Relaxed structures: Pmmn Cu3Sn(100) on R-3c TeO3(0001)

3 cells of Cu3Sn(100) on 4 of TeO3(0001), with [001] along [2-1-10]; the film is strained by +3.3% and +2.7% in the plane and −2.4% along its normal. The learned potential PET-MAD placed the film on the substrate, for up to three pairs of terminations. DFT then relaxed up to 6 Å on each side of the interface, with the rest of the substrate held and the rest of the film rigid, and the same atoms of each slab alone.

The interface (54 Cu, 108 O, 18 Sn and 36 Te atoms), relaxed in r2SCAN+rVV10:
216
Lattice="2.4415 4.2288 0 -14.6491 8.4577 0 0 0 46.08" pbc="T T F"
O -3 1.966 6.785
O -10.325 6.195 6.785
O 0.352 1.129 7.156
O -6.973 5.358 7.156
O 1.716 4.545 7.353
O -5.609 8.774 7.353
Te -2.31 1.37 8.335
Te -9.635 5.599 8.335
Te -5.026 5.646 8.319
Te -12.351 9.875 8.319
O -0.688 4.101 9.19
O -8.013 8.33 9.19
O -5.611 4.107 9.265
O -3.314 5.719 9.344
O -12.936 8.336 9.265
O -10.638 9.948 9.344
O -3.275 2.679 9.406
O -10.6 6.908 9.406
O -0.813 1.506 9.519
O 1.573 2.761 9.45
O -8.137 5.735 9.519
O -5.752 6.99 9.45
Te -2.426 6.992 10.499
Te -9.751 11.221 10.499
Te 0.011 2.85 10.594
Te -7.313 7.079 10.594
O 0.746 1.42 11.632
O -1.587 2.915 11.613
O -4.025 4.127 11.579
O 0.855 4.203 11.617
O -6.579 5.649 11.632
O -1.706 5.593 11.592
O -8.912 7.144 11.613
O -4.025 7.141 11.585
O -11.35 8.356 11.579
O -6.469 8.432 11.617
O -9.031 9.821 11.592
O -11.35 11.369 11.585
Te -7.307 4.229 12.736
Te -2.459 4.228 12.734
Te -14.632 8.457 12.736
Te -9.783 8.457 12.734
O -0.878 1.299 13.821
O -3.128 2.819 13.821
O -5.761 4.339 13.821
O -0.878 4.339 13.821
O -8.202 5.528 13.821
O -3.319 5.528 13.821
O -10.453 7.048 13.821
O -5.57 7.048 13.821
O -13.085 8.568 13.821
O -8.202 8.568 13.821
O -10.644 9.757 13.821
O -12.894 11.277 13.821
Te -2.442 1.41 14.908
Te -9.766 5.639 14.908
Te -4.883 5.638 14.908
Te -12.208 9.867 14.908
O 0.877 1.52 15.995
O -1.564 2.709 15.995
O -4.197 4.229 15.995
O 0.686 4.229 15.995
O -6.447 5.749 15.995
O -1.564 5.749 15.995
O -8.889 6.938 15.995
O -4.006 6.938 15.995
O -11.521 8.458 15.995
O -6.638 8.458 15.995
O -8.889 9.978 15.995
O -11.33 11.167 15.995
Te -4.883 2.819 17.081
Te 0 2.819 17.081
Te -12.208 7.048 17.081
Te -7.325 7.048 17.081
O -0.687 1.41 18.168
O -3.319 2.929 18.168
O 1.564 2.929 18.168
O -5.761 4.119 18.168
O -0.878 4.119 18.168
O -8.011 5.638 18.168
O -3.128 5.638 18.168
O -10.644 7.158 18.168
O -5.761 7.158 18.168
O -13.085 8.347 18.168
O -8.202 8.347 18.168
O -10.453 9.867 18.168
Te 0 0 19.255
Te -7.325 4.229 19.255
Te -2.442 4.229 19.255
Te -9.766 8.458 19.255
O -1.755 2.819 20.342
O -4.006 4.339 20.342
O 0.877 4.339 20.342
O -6.447 5.528 20.342
O -1.564 5.528 20.342
O -9.08 7.048 20.342
O -4.197 7.048 20.342
O -11.33 8.568 20.342
O -6.447 8.568 20.342
O -13.772 9.757 20.342
O -8.889 9.757 20.342
O -11.521 11.277 20.342
Te -4.888 5.641 21.432
Te -0.004 5.634 21.429
Te -12.189 9.87 21.443
Te -7.327 9.866 21.438
O -3.293 2.748 22.518
O -0.738 4.209 22.495
O -8.161 5.694 22.493
O -3.326 5.731 22.549
O -10.619 6.974 22.534
O -8.04 8.46 22.526
O -13.072 11.175 22.54
O -0.875 1.48 22.557
O -5.588 4.236 22.573
O -5.747 6.931 22.567
O -12.893 8.495 22.605
O -10.639 10 22.573
Te -4.863 2.81 23.608
Te -0.001 2.819 23.596
Te -7.361 7.031 23.608
Te -12.166 7.076 23.669
O 0.77 4.114 24.706
O -1.704 5.652 24.671
O -8.859 7.023 24.72
O -6.49 8.317 24.728
O -1.563 2.807 24.791
O -4.027 4.098 24.819
O -6.55 5.669 24.819
O -3.941 7.085 24.843
O -9.059 9.937 24.781
O -11.322 11.366 24.81
O 0.709 1.485 24.856
O -11.338 8.365 24.891
Te -7.311 4.227 25.783
Te -2.381 4.19 25.774
Te 2.438 4.229 25.831
Te -9.709 8.492 25.913
O -13.128 8.498 27.212
O -2.993 2.662 27.32
O -5.717 4.142 27.414
O -10.268 6.819 27.464
O -10.5 9.629 27.487
Cu -1.044 5.133 28.375
Cu -1.384 2.445 28.553
Cu 1.117 4.06 28.646
O -3.074 5.474 28.569
Sn -8.538 6.927 28.59
Cu -4.382 7.036 28.613
Cu -11.386 8.099 28.604
Cu -8.787 9.688 28.633
Cu -11.272 11.15 28.563
Sn -4.132 3.729 28.681
Cu -6.478 5.447 28.729
Sn -13.632 9.887 28.699
Cu -6.405 8.429 28.758
Cu -0.775 1.181 30.71
Cu -3.018 2.518 30.738
Sn -0.716 3.985 30.705
Cu -2.926 5.778 30.691
Cu -10.436 6.849 30.685
Cu -12.802 8.206 30.664
Cu -8.011 8.501 30.744
Cu -12.632 11.366 30.748
Cu -5.732 4.066 30.78
Cu -8.092 5.41 30.776
Sn -5.624 6.815 30.848
Sn -10.466 9.661 30.753
Cu -1.586 2.422 32.828
Sn -3.876 4.127 32.796
Cu 1.026 4.073 32.784
Cu -1.484 5.553 32.781
Cu -3.771 6.879 32.813
Sn -8.81 6.955 32.839
Cu -11.384 8.066 32.805
Cu -6.462 8.409 32.813
Sn -13.647 9.737 32.775
Cu -8.733 9.758 32.827
Cu -11.254 11.216 32.828
Cu -6.545 5.21 32.853
Sn -0.707 4.004 34.834
Sn -5.59 6.823 34.834
Sn -10.473 9.642 34.834
Cu -0.752 1.192 34.896
Cu -3.121 2.561 34.897
Cu -5.635 4.011 34.896
Cu -8.004 5.38 34.897
Cu -3.018 5.641 34.918
Cu -10.518 6.83 34.896
Cu -12.887 8.199 34.897
Cu -7.901 8.46 34.918
Cu -12.784 11.28 34.918
Cu -1.537 2.565 36.928
Cu -6.42 5.384 36.928
Cu -11.303 8.203 36.928
Sn -3.935 4.055 37
Cu 0.887 4.099 36.953
Cu -1.422 5.433 36.954
Sn -8.818 6.874 37
Cu -3.996 6.918 36.953
Cu -6.305 8.253 36.954
Sn -13.701 9.694 37
Cu -8.879 9.737 36.953
Cu -11.189 11.072 36.954
Cu -2.974 5.716 38.918
Cu -7.857 8.535 38.918
Cu -12.74 11.354 38.918
Cu -0.847 1.225 38.961
Cu -3.044 2.497 38.96
Cu -5.73 4.044 38.961
Cu -7.927 5.316 38.96
Cu -10.613 6.863 38.961
Cu -12.81 8.135 38.96
Sn -0.719 3.995 39.272
Sn -5.602 6.814 39.272
Sn -10.485 9.633 39.272

The strained slab of Pmmn Cu3Sn(100) alone (54 Cu and 18 Sn atoms), relaxed in r2SCAN+rVV10:
72
Lattice="2.4415 4.2288 0 -14.6491 8.4577 0 0 0 24" pbc="T T F"
Sn -3.884 4.105 6.594
Sn -8.543 6.892 6.578
Sn -13.791 9.918 6.578
Cu -1.638 2.571 6.897
Cu 0.825 4.225 6.86
Cu -6.335 5.285 6.897
Cu -1.502 5.554 6.896
Cu -3.822 6.894 6.896
Cu -6.133 8.244 6.861
Cu -8.243 9.602 6.878
Cu -11.594 11.532 6.877
Cu -11.556 7.734 7.078
Sn -10.375 9.777 8.578
Cu -0.69 1.207 8.885
Cu -3.196 2.659 8.91
Cu -5.481 3.978 8.91
Cu -7.991 5.424 8.885
Cu -3.058 5.537 8.908
Cu -10.201 6.801 8.873
Cu -7.886 8.302 8.922
Cu -13.044 8.439 8.873
Cu -12.9 11.194 8.922
Sn -0.719 4.03 8.97
Sn -5.532 6.809 8.972
Cu -11.323 8.138 10.835
Cu -8.792 9.776 10.879
Cu -11.17 11.148 10.879
Cu -1.627 2.37 10.957
Sn -3.87 4.129 11.034
Cu 1.133 4.067 10.977
Cu -6.516 5.191 10.957
Cu -1.525 5.599 10.985
Sn -8.759 6.942 11.03
Cu -3.769 6.894 10.985
Cu -6.427 8.433 10.978
Sn -13.64 9.759 11.03
Sn -0.685 4.008 12.992
Sn -5.568 6.827 12.992
Sn -10.451 9.646 12.992
Cu -0.73 1.196 13.054
Cu -3.099 2.564 13.055
Cu -5.613 4.015 13.054
Cu -7.982 5.384 13.055
Cu -2.996 5.645 13.077
Cu -10.496 6.834 13.054
Cu -12.865 8.203 13.055
Cu -7.879 8.464 13.077
Cu -12.762 11.283 13.077
Cu -1.515 2.569 15.087
Cu 0.909 4.103 15.112
Cu -6.398 5.388 15.087
Cu -1.4 5.437 15.112
Cu -3.974 6.922 15.112
Cu -11.281 8.207 15.087
Cu -6.283 8.256 15.112
Cu -8.857 9.741 15.112
Cu -11.166 11.076 15.112
Sn -3.912 4.059 15.158
Sn -8.795 6.878 15.158
Sn -13.678 9.697 15.158
Cu -0.825 1.229 17.12
Cu -3.022 2.501 17.118
Cu -5.708 4.048 17.12
Cu -7.905 5.32 17.118
Cu -2.952 5.72 17.076
Cu -10.591 6.867 17.12
Cu -12.788 8.139 17.118
Cu -7.835 8.539 17.076
Cu -12.718 11.358 17.076
Sn -0.697 3.998 17.43
Sn -5.58 6.818 17.43
Sn -10.463 9.637 17.43

The interface (54 Cu, 108 O, 18 Sn and 36 Te atoms), relaxed in r2SCAN+rVV10:
216
Lattice="2.4415 4.2288 0 -14.6491 8.4577 0 0 0 46.08" pbc="T T F"
Te -7.183 4.37 7.098
Te -14.508 8.599 7.098
O -1.114 6.045 7.585
O -8.438 10.274 7.585
O -2.249 2.693 7.666
O -4.383 4.519 7.7
O -9.574 6.922 7.666
O -11.707 8.748 7.7
O 0.869 4.332 7.935
O -6.455 8.561 7.935
O -4.084 7.137 8.048
O -11.408 11.366 8.048
O 0.692 1.657 8.08
O -6.632 5.886 8.08
Te -2.439 1.42 9.115
Te -9.764 5.649 9.115
Te -4.862 5.625 9.066
Te -12.187 9.854 9.066
O -0.762 4.173 10.056
O -3.246 5.713 10.125
O -8.086 8.401 10.056
O -10.571 9.942 10.125
O -0.863 1.478 10.191
O -3.299 2.752 10.183
O -8.187 5.706 10.191
O -10.624 6.981 10.183
O -5.703 6.983 10.209
O -13.027 11.212 10.209
O -5.623 4.278 10.256
O -12.948 8.507 10.256
Te 0.024 2.825 11.283
Te -7.3 7.053 11.283
Te -2.454 7.053 11.277
Te -9.778 11.282 11.277
O -1.571 2.915 12.346
O -8.895 7.144 12.346
O 0.716 1.417 12.384
O -4.019 4.15 12.373
O 0.851 4.175 12.36
O -6.608 5.646 12.384
O -1.724 5.635 12.359
O -4.028 7.117 12.385
O -11.344 8.379 12.373
O -6.474 8.404 12.36
O -9.049 9.864 12.359
O -11.352 11.346 12.385
Te 0 0 13.475
Te -7.325 4.229 13.475
Te -2.442 4.229 13.475
Te -9.766 8.458 13.475
O -0.878 1.299 14.562
O -3.128 2.819 14.562
O -5.761 4.339 14.562
O -0.878 4.339 14.562
O -8.202 5.528 14.562
O -3.319 5.528 14.562
O -10.453 7.048 14.562
O -5.57 7.048 14.562
O -13.085 8.568 14.562
O -8.202 8.568 14.562
O -10.644 9.757 14.562
O -12.894 11.277 14.562
Te -2.442 1.41 15.649
Te -9.766 5.639 15.649
Te -4.883 5.638 15.649
Te -12.208 9.867 15.649
O 0.877 1.52 16.735
O -1.564 2.709 16.735
O -4.197 4.229 16.735
O 0.686 4.229 16.735
O -6.447 5.749 16.735
O -1.564 5.749 16.735
O -8.889 6.938 16.735
O -4.006 6.938 16.735
O -11.521 8.458 16.735
O -6.638 8.458 16.735
O -8.889 9.978 16.735
O -11.33 11.167 16.735
Te -4.883 2.819 17.822
Te 0 2.819 17.822
Te -12.208 7.048 17.822
Te -7.325 7.048 17.822
O -0.687 1.41 18.909
O -3.319 2.929 18.909
O 1.564 2.929 18.909
O -5.761 4.119 18.909
O -0.878 4.119 18.909
O -8.011 5.638 18.909
O -3.128 5.638 18.909
O -10.644 7.158 18.909
O -5.761 7.158 18.909
O -13.085 8.347 18.909
O -8.202 8.347 18.909
O -10.453 9.867 18.909
Te 0 0 19.996
Te -7.325 4.229 19.996
Te -2.442 4.229 19.996
Te -9.766 8.458 19.996
O -4.153 7.019 21.026
O -1.761 2.825 21.097
O -4.014 4.293 21.081
O 0.868 4.346 21.086
O -6.455 5.525 21.076
O -1.583 5.552 21.083
O -9.059 7.055 21.112
O -11.33 8.572 21.103
O -6.456 8.586 21.093
O -13.766 9.771 21.084
O -8.9 9.759 21.111
O -11.497 11.283 21.093
Te -4.862 5.623 22.139
Te -2.466 1.424 22.195
Te -9.771 5.654 22.203
Te -12.208 9.886 22.189
O -5.717 6.962 23.115
O -0.875 1.498 23.246
O -0.744 4.226 23.242
O -10.669 6.992 23.246
O -3.352 2.724 23.336
O -5.612 4.28 23.307
O -3.312 5.694 23.263
O -12.946 8.496 23.31
O -7.99 8.456 23.321
O -10.661 9.994 23.341
O -13.061 11.189 23.289
O -8.209 5.694 23.377
Te -0.016 2.844 24.34
Te -7.229 7.02 24.34
Te -2.534 7.033 24.385
Te -12.227 7.11 24.408
O -8.818 9.947 25.387
O 0.623 1.423 25.524
O -1.55 2.812 25.516
O 0.856 4 25.477
O -1.77 5.58 25.46
O -9.003 7.056 25.48
O -4.133 7.145 25.459
O -11.319 8.436 25.519
O -4.314 4.069 25.723
O -11.087 11.318 25.825
Te -9.495 8.546 26.43
Cu -12.387 9.943 26.591
Sn -1.066 1.212 26.678
Sn -5.903 3.983 27.068
O -7.082 5.572 27.09
Te -2.24 4.737 27.153
O -7.621 8.475 27.352
Cu -13.105 7.606 27.687
Cu -8.703 5.365 28.272
Cu -6.321 6.913 28.253
Cu -3.863 2.615 28.548
Cu -0.081 4.505 28.533
Cu -10.941 9.384 28.504
Cu -3.887 6.198 28.566
Cu -8.767 7.9 28.905
Sn -13.437 10.022 29.072
Sn -11.162 6.73 29.282
Cu -5.053 7.924 30.131
Cu 1.69 4.346 30.291
Cu -0.476 2.951 30.441
Cu -5.202 5.455 30.445
Cu -11.265 11.076 30.356
Sn -2.866 4.141 30.479
Cu -7.318 9.046 30.535
Cu -0.531 5.629 30.591
Sn -7.649 6.412 30.597
Cu -2.806 6.886 30.643
Cu -9.948 8.916 30.702
Cu 1.369 2.727 32.338
Sn -11.038 6.984 32.425
Cu -13.549 8.243 32.464
Sn -1.125 1.389 32.576
Sn -6.096 4.187 32.6
Cu -1.042 4.162 32.589
Cu -3.704 5.604 32.601
Cu -5.958 7.005 32.551
Cu -8.551 8.308 32.593
Cu -11.055 9.896 32.58
Cu -3.775 2.511 32.66
Cu -8.74 5.303 32.696
Sn -2.874 4.066 34.599
Sn -7.757 6.885 34.599
Sn -12.64 9.705 34.599
Cu -0.302 2.884 34.684
Cu 2.037 4.033 34.662
Cu -0.477 5.483 34.661
Cu -5.185 5.704 34.684
Cu -2.846 6.852 34.662
Cu -5.36 8.302 34.661
Cu -10.068 8.523 34.684
Cu -7.729 9.671 34.662
Cu -10.243 11.122 34.661
Cu -3.704 2.627 36.694
Cu 1.294 2.677 36.719
Cu -1.28 4.161 36.719
Cu -8.587 5.447 36.694
Cu -3.589 5.496 36.719
Cu -6.163 6.981 36.719
Cu -13.47 8.266 36.694
Cu -8.472 8.315 36.719
Cu -11.046 9.8 36.719
Sn -1.218 1.298 36.765
Sn -6.101 4.117 36.765
Sn -10.984 6.937 36.765
Cu -0.258 2.959 38.683
Cu 2.114 3.969 38.725
Cu -0.572 5.516 38.727
Cu -5.141 5.778 38.683
Cu -2.769 6.788 38.725
Cu -5.455 8.335 38.727
Cu -10.024 8.598 38.683
Cu -7.652 9.607 38.725
Cu -10.338 11.155 38.727
Sn -2.886 4.057 39.037
Sn -7.769 6.876 39.037
Sn -12.652 9.696 39.037
